Relaxed structures: P-6m2 LiPd(10-10) on P2/c YTaO4(010)

7 cells of LiPd(10-10) on 3 of YTaO4(010), with [1-21-3] along [100]; the film is strained by +4.4% and −3.2% in the plane and −0.9% along its normal. The learned potential PET-MAD placed the film on the substrate, for up to three pairs of terminations. DFT then relaxed up to 6 Å on each side of the interface, with the rest of the substrate held and the rest of the film rigid, and the same atoms of each slab alone.

The interface (35 Li, 96 O, 35 Pd, 24 Ta and 24 Y atoms), relaxed in r2SCAN+rVV10:
214
Lattice="5.1082 0 0 1.8044 15.775 0 0 0 46.08" pbc="T T F"
O 3.682 0.232 6.556
O 1.727 2.405 6.555
O 4.283 5.491 6.556
O 2.329 7.664 6.555
O 4.885 10.749 6.556
O 2.93 12.922 6.555
Y 5.558 3.946 7.511
Y 6.159 9.204 7.511
Y 6.761 14.463 7.511
Ta 2.702 1.316 7.669
Ta 3.303 6.575 7.669
Ta 3.905 11.833 7.669
O 1.339 0.078 8.413
O 4.068 2.553 8.416
O 1.941 5.336 8.413
O 4.67 7.811 8.416
O 2.542 10.594 8.413
O 5.271 13.069 8.416
O 1.681 2.687 9.219
O 4.328 5.2 9.22
O 2.282 7.945 9.219
O 4.929 10.458 9.22
O 2.884 13.204 9.219
O 5.531 15.717 9.22
Ta 3.005 3.943 9.914
Ta 3.606 9.202 9.914
Ta 4.207 14.46 9.914
Y 0.15 1.316 10.267
Y 0.752 6.574 10.267
Y 1.353 11.832 10.267
O 4.177 3.128 11.102
O 1.831 4.76 11.1
O 4.779 8.386 11.102
O 2.433 10.018 11.1
O 5.38 13.644 11.102
O 3.034 15.276 11.1
O 3.886 0.522 12.005
O 1.523 2.107 12.005
O 4.488 5.78 12.005
O 2.124 7.366 12.005
O 5.089 11.039 12.005
O 2.726 12.624 12.005
Y 0.451 3.944 12.832
Y 1.053 9.202 12.832
Y 1.654 14.46 12.832
Ta 2.705 1.315 13.218
Ta 3.306 6.573 13.218
Ta 3.907 11.831 13.218
O 1.373 0.04 13.939
O 4.036 2.59 13.939
O 1.975 5.298 13.939
O 4.637 7.848 13.939
O 2.576 10.556 13.939
O 5.239 13.106 13.939
O 1.674 2.669 14.614
O 4.337 5.219 14.614
O 2.275 7.927 14.614
O 4.938 10.477 14.614
O 2.877 13.185 14.614
O 5.539 15.735 14.614
Ta 3.005 3.944 15.334
Ta 3.607 9.202 15.334
Ta 4.208 14.46 15.334
Y 0.15 1.315 15.721
Y 0.752 6.573 15.721
Y 1.353 11.831 15.721
O 4.187 3.151 16.548
O 1.823 4.736 16.548
O 4.788 8.409 16.548
O 2.425 9.995 16.548
O 5.39 13.668 16.548
O 3.026 15.253 16.548
O 3.886 0.522 17.436
O 1.523 2.107 17.436
O 4.488 5.78 17.436
O 2.124 7.366 17.436
O 5.089 11.039 17.436
O 2.726 12.624 17.436
Y 0.451 3.944 18.263
Y 1.053 9.202 18.263
Y 1.654 14.46 18.263
Ta 2.705 1.315 18.65
Ta 3.306 6.573 18.65
Ta 3.907 11.831 18.65
O 1.373 0.04 19.371
O 4.036 2.59 19.371
O 1.975 5.298 19.371
O 4.637 7.848 19.371
O 2.576 10.556 19.371
O 5.239 13.106 19.371
O 1.674 2.669 20.045
O 4.337 5.219 20.045
O 2.275 7.927 20.045
O 4.938 10.477 20.045
O 2.877 13.185 20.045
O 5.539 15.735 20.045
Ta 3.005 3.944 20.766
Ta 3.607 9.202 20.766
Ta 4.208 14.46 20.766
Y 0.15 1.315 21.153
Y 0.752 6.573 21.153
Y 1.353 11.831 21.153
O 4.187 3.151 21.98
O 1.823 4.736 21.98
O 4.788 8.409 21.98
O 2.425 9.995 21.98
O 5.39 13.668 21.98
O 3.026 15.253 21.98
O 3.87 0.495 22.856
O 1.532 2.129 22.863
O 4.487 5.788 22.873
O 2.127 7.382 22.888
O 5.068 11.028 22.928
O 2.718 12.63 22.905
Y 0.472 3.971 23.69
Y 6.153 9.197 23.73
Y 6.74 14.448 23.703
Ta 2.711 1.321 24.051
Ta 3.322 6.6 24.081
Ta 3.875 11.815 24.12
O 1.363 0.048 24.749
O 4.05 2.595 24.707
O 2.043 5.27 24.759
O 4.571 7.93 24.762
O 2.554 10.54 24.799
O 5.175 13.137 24.794
O 1.674 2.671 25.528
O 4.442 5.232 25.512
O 5.55 15.763 25.515
O 2.204 7.918 25.563
O 4.906 10.508 25.633
O 2.797 13.193 25.582
Ta 3.067 3.956 26.155
Ta 4.163 14.49 26.194
Ta 3.557 9.193 26.278
Y 0.164 1.321 26.499
Y 0.795 6.539 26.687
Y 6.388 11.866 26.656
O 4.112 2.957 27.312
O 2.176 4.951 27.416
O 4.501 8.094 27.423
O 5.201 13.618 27.436
O 3.177 15.503 27.42
O 2.443 10.116 27.452
Li 2.951 5.373 29.098
Li 1.485 9.913 29.167
Li 4.937 14.425 29.248
Li 4.618 7.783 29.306
Pd 2.284 0.971 29.36
Pd 3.995 10.114 29.41
Pd 2.357 14.443 29.353
Pd 4.118 3.106 29.457
Pd 5.488 5.497 29.539
Pd 2.077 7.622 29.53
Pd 5.799 12.177 29.461
Li 1.513 3.24 29.929
Li 3.231 12.263 29.96
Li 4.852 0.862 30.087
Pd 3.187 1.97 31.698
Pd 3.263 8.754 31.665
Pd 4.993 10.989 31.691
Pd 1.609 13.286 31.688
Pd 3.324 15.484 31.66
Pd 4.923 4.146 31.769
Pd 1.51 6.42 31.759
Li 4.075 6.456 31.925
Li 5.818 8.706 32.024
Li 2.416 10.974 32.206
Li 2.417 4.235 32.321
Li 4.177 13.244 32.295
Li 5.849 15.474 32.306
Li 0.678 1.937 32.36
Pd 2.374 0.803 33.999
Pd 4.078 3.032 34.024
Pd 0.702 5.313 34.027
Pd 2.438 7.574 33.983
Pd 4.146 9.842 33.978
Pd 5.87 12.097 33.987
Pd 2.476 14.357 33.996
Li 4.934 0.812 34.747
Li 1.543 3.065 34.747
Li 3.261 5.319 34.747
Li 4.978 7.572 34.747
Li 1.587 9.826 34.747
Li 3.304 12.08 34.747
Li 5.021 14.333 34.747
Pd 3.246 1.94 36.335
Pd 4.963 4.194 36.335
Pd 1.572 6.448 36.335
Pd 3.289 8.701 36.335
Pd 5.006 10.955 36.335
Pd 1.615 13.208 36.335
Pd 3.333 15.462 36.335
Li 0.693 1.942 37.145
Li 2.41 4.196 37.145
Li 4.127 6.449 37.145
Li 5.844 8.703 37.145
Li 2.453 10.957 37.145
Li 4.171 13.21 37.145
Li 5.888 15.464 37.145
Pd 2.39 0.815 38.675
Pd 4.107 3.069 38.675
Pd 0.716 5.322 38.675
Pd 2.433 7.576 38.675
Pd 4.151 9.829 38.675
Pd 5.868 12.083 38.675
Pd 2.477 14.336 38.675
Li 4.94 0.814 39.629
Li 1.549 3.068 39.629
Li 3.266 5.322 39.629
Li 4.984 7.575 39.629
Li 1.593 9.829 39.629
Li 3.31 12.082 39.629
Li 5.027 14.336 39.629

The strained slab of P-6m2 LiPd(10-10) alone (35 Li and 35 Pd atoms), relaxed in r2SCAN+rVV10:
70
Lattice="5.1082 0 0 1.8044 15.775 0 0 0 24" pbc="T T F"
Pd 2.369 0.838 6.886
Pd 4.086 3.092 6.888
Pd 0.696 5.344 6.89
Pd 2.411 7.6 6.889
Pd 4.126 9.855 6.889
Pd 5.842 12.108 6.886
Pd 2.452 14.361 6.886
Li 4.924 0.84 7.233
Li 1.532 3.09 7.233
Li 3.25 5.347 7.226
Li 4.966 7.6 7.223
Li 1.574 9.855 7.234
Li 3.29 12.109 7.233
Li 5.008 14.36 7.239
Pd 3.237 1.956 9.161
Pd 4.955 4.209 9.162
Pd 1.564 6.464 9.162
Pd 3.281 8.717 9.163
Pd 4.999 10.972 9.162
Pd 1.609 13.224 9.161
Pd 3.325 15.476 9.16
Li 0.684 1.955 9.74
Li 2.403 4.211 9.734
Li 4.121 6.464 9.736
Li 5.836 8.716 9.736
Li 2.448 10.971 9.738
Li 4.165 13.224 9.745
Li 5.882 15.477 9.737
Pd 2.386 0.823 11.463
Pd 4.103 3.077 11.463
Pd 0.712 5.331 11.463
Pd 2.429 7.585 11.463
Pd 4.147 9.839 11.463
Pd 5.865 12.092 11.463
Pd 2.473 14.346 11.463
Li 4.939 0.822 12.21
Li 1.548 3.076 12.21
Li 3.265 5.329 12.21
Li 4.982 7.583 12.21
Li 1.591 9.836 12.21
Li 3.309 12.09 12.21
Li 5.026 14.344 12.21
Pd 3.25 1.951 13.799
Pd 4.967 4.204 13.799
Pd 1.577 6.458 13.799
Pd 3.294 8.711 13.799
Pd 5.011 10.965 13.799
Pd 1.62 13.219 13.799
Pd 3.337 15.472 13.799
Li 0.697 1.952 14.608
Li 2.414 4.206 14.608
Li 4.131 6.46 14.608
Li 5.849 8.713 14.608
Li 2.458 10.967 14.608
Li 4.175 13.22 14.608
Li 5.892 15.474 14.608
Pd 2.394 0.825 16.139
Pd 4.111 3.079 16.139
Pd 0.72 5.332 16.139
Pd 2.438 7.586 16.139
Pd 4.155 9.84 16.139
Pd 5.872 12.093 16.139
Pd 2.481 14.347 16.139
Li 4.945 0.825 17.092
Li 1.554 3.078 17.092
Li 3.271 5.332 17.092
Li 4.988 7.585 17.092
Li 1.597 9.839 17.092
Li 3.314 12.093 17.092
Li 5.032 14.346 17.092
